Relaxed crystal structures

FeAl3O6 (R3), relaxed in PBEsol:
{"group": "R3", "cell": {"a": 4.851, "c": 13.16}, "sites": [["Fe", "3a", 0, 0, 0.355], ["Al", "3a", 0, 0, 0.1458], ["Al", "3a", 0, 0, 0.6386], ["Al", "3a", 0, 0, 0.8448], ["O", "9b", 0.3105, -0.0055, 0.2388], ["O", "9b", 0.6918, -0.0209, 0.7426]]}

Li3Fe2O5 (C2/m), relaxed in r2SCAN+U:
{"group": "C2/m", "cell": {"a": 9.835, "b": 2.935, "c": 7.133, "beta": 122.81}, "sites": [["Fe", "4i", 0.1967, 0, 0.2858], ["Li", "4i", 0.6054, 0, 0.8919], ["Li", "2c", 0, 0, 0.5], ["O", "2a", 0, 0, 0], ["O", "4i", 0.3868, 0, 0.5976], ["O", "4i", 0.7898, 0, 0.2078]]}

Li3Fe2O5 (C2/m), relaxed in r2SCAN+U:
{"group": "I2/m", "cell": {"a": 6.254, "b": 4.142, "c": 6.636, "beta": 88.81}, "sites": [["Fe", "4i", 0.2954, 0, 0.9053], ["Li", "4i", 0.8945, 0, 0.7032], ["Li", "2b", 0, 0.5, 0], ["O", "2a", 0, 0, 0], ["O", "4i", 0.5976, 0, 0.8273], ["O", "4i", 0.2102, 0, 0.6215]]}

Li5Fe3O8 (P1), relaxed in r2SCAN+U:
{"group": "P1", "cell": {"a": 5.016, "b": 5.132, "c": 5.704, "alpha": 90.78, "beta": 107.66, "gamma": 96.92}, "sites": [["Li", "1a", 0, 0, 0], ["Li", "1a", 0.0085, 0.5238, 0.7453], ["Li", "1a", 0.4777, 0.724, 0.1169], ["Li", "1a", 0.5153, 0.2677, 0.3739], ["Li", "1a", 0.9688, 0.9793, 0.484], ["Fe", "1a", 0.0037, 0.4878, 0.232], ["Fe", "1a", 0.4793, 0.2366, 0.8749], ["Fe", "1a", 0.4997, 0.7539, 0.6113], ["O", "1a", 0.211, 0.8214, 0.2956], ["O", "1a", 0.2381, 0.3569, 0.0486], ["O", "1a", 0.2579, 0.4088, 0.5534], ["O", "1a", 0.2789, 0.8778, 0.7954], ["O", "1a", 0.7063, 0.0813, 0.6754], ["O", "1a", 0.7268, 0.6342, 0.4477], ["O", "1a", 0.7411, 0.597, 0.9391], ["O", "1a", 0.7702, 0.172, 0.1871]]}

FeReO5 (C2/c), relaxed in r2SCAN+U:
{"group": "C2/c", "cell": {"a": 7.201, "b": 9.308, "c": 7.016, "beta": 110.33}, "sites": [["Fe", "4b", 0, 0.5, 0], ["Re", "4e", 0, 0.1679, 0.25], ["O", "4e", 0, 0.5425, 0.25], ["O", "8f", 0.1905, 0.0628, 0.4076], ["O", "8f", 0.0857, 0.279, 0.1018]]}

LaFeO3 (R-3c), relaxed in PBEsol:
{"group": "R-3c", "cell": {"a": 5.431, "c": 13.09}, "sites": [["La", "6a", 0, 0, 0.25], ["Fe", "6b", 0, 0, 0], ["O", "18e", 0.4533, 0, 0.25]]}
